Relaxed crystal structures

LaCoO3 (R-3c), relaxed in r2SCAN+U:
{"group": "R-3c", "cell": {"a": 5.436, "c": 13.083}, "sites": [["La", "6a", 0, 0, 0.25], ["Co", "6b", 0, 0, 0], ["O", "18e", 0.5509, 0, 0.25]]}

La2CoAlO6 (R-3), relaxed in r2SCAN+U:
{"group": "R-3", "cell": {"a": 5.379, "c": 13.081}, "sites": [["La", "6c", 0, 0, 0.2498], ["Co", "3a", 0, 0, 0], ["Al", "3b", 0, 0, 0.5], ["O", "18f", 0.536, 0.998, 0.2495]]}

AcCoO3 (Pm-3m), relaxed in r2SCAN+U:
{"group": "Pm-3m", "cell": {"a": 3.924}, "sites": [["Ac", "1b", 0.5, 0.5, 0.5], ["Co", "1a", 0, 0, 0], ["O", "3d", 0.5, 0, 0]]}

LaCoO3 (C2/c), relaxed in r2SCAN+U:
{"group": "C2/c", "cell": {"a": 9.468, "b": 5.559, "c": 5.403, "beta": 123.43}, "sites": [["La", "4e", 0, 0.2488, 0.25], ["Co", "4c", 0.25, 0.25, 0], ["O", "4e", 0, 0.8176, 0.25], ["O", "8f", 0.2166, 0.4628, 0.6919]]}

LaCoO3 (R-3c), no spin, relaxed in r2SCAN+U:
{"group": "R-3c", "cell": {"a": 5.42, "c": 13.011}, "sites": [["La", "6a", 0, 0, 0.25], ["Co", "6b", 0, 0, 0], ["O", "18e", 0.5531, 0, 0.25]]}

LaCoO3 (Pm-3m), relaxed in r2SCAN+U:
{"group": "Pm-3m", "cell": {"a": 3.793}, "sites": [["La", "1b", 0.5, 0.5, 0.5], ["Co", "1a", 0, 0, 0], ["O", "3d", 0.5, 0, 0]]}

Sr2BiCoO6 (P21/c), relaxed in r2SCAN+U:
{"group": "P2_1/n", "cell": {"a": 5.759, "b": 5.786, "c": 7.916, "beta": 90.47}, "sites": [["Sr", "4e", 0.9951, 0.0319, 0.25], ["Co", "2c", 0, 0.5, 0], ["Bi", "2b", 0.5, 0, 0], ["O", "4e", 0.0643, 0.4871, 0.2348], ["O", "4e", 0.7155, 0.2866, 0.0344], ["O", "4e", 0.2137, 0.2163, 0.9645]]}

Sr2CoVO6 (Fm-3m), relaxed in r2SCAN+U:
{"group": "Fm-3m", "cell": {"a": 7.582}, "sites": [["Sr", "8c", 0.25, 0.25, 0.25], ["Co", "4a", 0, 0, 0], ["V", "4b", 0.5, 0.5, 0.5], ["O", "24e", 0.2528, 0, 0]]}

Sr2CoSbO6 (P-1), relaxed in r2SCAN+U:
{"group": "P-1", "cell": {"a": 5.529, "b": 5.561, "c": 5.568, "alpha": 118.88, "beta": 91.68, "gamma": 118.59}, "sites": [["Sr", "2i", 0.252, 0.503, 0.7533], ["Co", "1a", 0, 0, 0], ["Sb", "1f", 0.5, 0, 0.5], ["O", "2i", 0.2044, 0.9602, 0.6934], ["O", "2i", 0.2752, 0.5122, 0.2326], ["O", "2i", 0.2771, 0.0045, 0.2143]]}
